Relaxed surfaces of UPt7Ag2 (C2/m)

Miller indices refer to the conventional cell with roughly a = 14.5 Å, b = 4.0 Å, c = 5.7 Å, beta = 101.5°. A slab's termination, or an adsorbate's site, needn't be the most stable one. Unless it was free, the lattice is the bulk crystal's, which may come from another functional.

A (100) slab (4 Ag, 14 Pt and 2 U atoms), relaxed in RPBE:
20
Lattice="4.103 0 0 0 11.6285 0 0 0 21.2727" pbc="T T F"
Ag 0 5.775 7.599
Ag 0 11.589 7.599
Pt 0 2.867 8.028
Pt 0 8.681 8.028
Pt 2.051 1.354 9.169
Pt 2.051 4.38 9.169
Pt 2.051 7.169 9.169
Pt 2.051 10.194 9.169
U 0 2.867 10.636
Pt 0 5.775 10.636
U 0 8.682 10.636
Pt 0 11.589 10.636
Pt 2.051 1.355 12.104
Pt 2.051 4.38 12.103
Pt 2.051 7.17 12.104
Pt 2.051 10.195 12.103
Pt 0 2.868 13.245
Pt 0 8.682 13.245
Ag 0 5.775 13.674
Ag 0 11.589 13.674

A (100) slab with H added as an adsorbate (8 Ag, 1 H, 28 Pt and 4 U atoms), relaxed in RPBE with the first 24 atoms held:
41
Lattice="8.206 0 0 0 11.6285 0 0 0 21.2727" pbc="T T F"
Ag 0 5.775 6.349
Ag 4.103 5.775 6.349
Ag 0 11.589 6.349
Ag 4.103 11.589 6.349
Pt 0 2.867 6.778
Pt 4.103 2.867 6.778
Pt 0 8.681 6.778
Pt 4.103 8.681 6.778
Pt 2.051 1.354 7.919
Pt 6.154 1.354 7.919
Pt 2.051 4.38 7.919
Pt 6.154 4.38 7.919
Pt 2.051 7.169 7.919
Pt 6.154 7.169 7.919
Pt 2.051 10.194 7.919
Pt 6.154 10.194 7.919
U 0 2.867 9.386
U 4.103 2.867 9.386
Pt 0 5.775 9.386
Pt 4.103 5.775 9.386
U 0 8.682 9.386
U 4.103 8.682 9.386
Pt 0 11.589 9.386
Pt 4.103 11.589 9.386
Pt 2.037 1.366 10.831
Pt 6.156 4.376 10.831
Pt 2.051 7.152 10.843
Pt 6.154 7.175 10.846
Pt 2.053 10.189 10.826
Pt 6.132 1.314 10.927
Pt 2.014 4.369 10.87
Pt 6.149 10.165 10.85
Pt 0.005 2.872 12.047
Pt 4.067 2.885 11.985
Pt 0.015 8.66 11.997
Pt 4.083 8.669 11.999
Ag 4.104 5.774 12.417
Ag 8.192 5.776 12.434
Ag 0.066 11.513 12.435
Ag 4.037 11.563 12.43
H 6.827 1.829 12.479

A (100) slab with H added as an adsorbate (8 Ag, 1 H, 28 Pt and 4 U atoms), relaxed in RPBE with the first 24 atoms held:
41
Lattice="8.206 0 0 0 11.6285 0 0 0 21.2727" pbc="T T F"
Ag 0 5.775 6.349
Ag 4.103 5.775 6.349
Ag 0 11.589 6.349
Ag 4.103 11.589 6.349
Pt 0 2.867 6.778
Pt 4.103 2.867 6.778
Pt 0 8.681 6.778
Pt 4.103 8.681 6.778
Pt 2.051 1.354 7.919
Pt 6.154 1.354 7.919
Pt 2.051 4.38 7.919
Pt 6.154 4.38 7.919
Pt 2.051 7.169 7.919
Pt 6.154 7.169 7.919
Pt 2.051 10.194 7.919
Pt 6.154 10.194 7.919
U 0 2.867 9.386
U 4.103 2.867 9.386
Pt 0 5.775 9.386
Pt 4.103 5.775 9.386
U 0 8.682 9.386
U 4.103 8.682 9.386
Pt 0 11.589 9.386
Pt 4.103 11.589 9.386
Pt 6.154 1.413 10.848
Pt 2.051 4.446 10.811
Pt 6.154 7.125 10.839
Pt 6.154 10.222 10.826
Pt 2.051 1.282 10.909
Pt 6.154 4.327 10.891
Pt 2.051 7.215 10.854
Pt 2.051 10.145 10.854
Pt 0.073 2.89 12.013
Pt 4.03 2.89 12.013
Pt 4.156 8.676 12
Pt 8.153 8.676 12
H 2.051 2.247 12.362
Ag 0 5.788 12.43
Ag 4.103 5.788 12.43
Ag 4.167 11.557 12.429
Ag 8.142 11.557 12.429

A (100) slab with S added as an adsorbate (8 Ag, 28 Pt, 1 S and 4 U atoms), relaxed in RPBE with the first 24 atoms held:
41
Lattice="8.206 0 0 0 11.6285 0 0 0 21.2727" pbc="T T F"
Ag 0 5.775 6.349
Ag 4.103 5.775 6.349
Ag 0 11.589 6.349
Ag 4.103 11.589 6.349
Pt 0 2.867 6.778
Pt 4.103 2.867 6.778
Pt 0 8.681 6.778
Pt 4.103 8.681 6.778
Pt 2.051 1.354 7.919
Pt 6.154 1.354 7.919
Pt 2.051 4.38 7.919
Pt 6.154 4.38 7.919
Pt 2.051 7.169 7.919
Pt 6.154 7.169 7.919
Pt 2.051 10.194 7.919
Pt 6.154 10.194 7.919
U 0 2.867 9.386
U 4.103 2.867 9.386
Pt 0 5.775 9.386
Pt 4.103 5.775 9.386
U 0 8.682 9.386
U 4.103 8.682 9.386
Pt 0 11.589 9.386
Pt 4.103 11.589 9.386
Pt 6.154 1.292 10.83
Pt 2.051 4.327 10.841
Pt 6.154 4.449 10.832
Pt 2.051 10.24 10.783
Pt 2.051 1.397 10.868
Pt 2.051 7.148 10.861
Pt 6.154 7.301 10.86
Pt 6.154 10.091 10.925
Pt 4.173 2.859 11.989
Pt 8.136 2.859 11.989
Pt 0.062 8.728 12.15
Pt 4.041 8.728 12.15
Ag 4.158 5.725 12.425
Ag 8.151 5.725 12.425
Ag 4.119 11.612 12.425
Ag 8.19 11.612 12.425
S 2.052 7.994 13.156
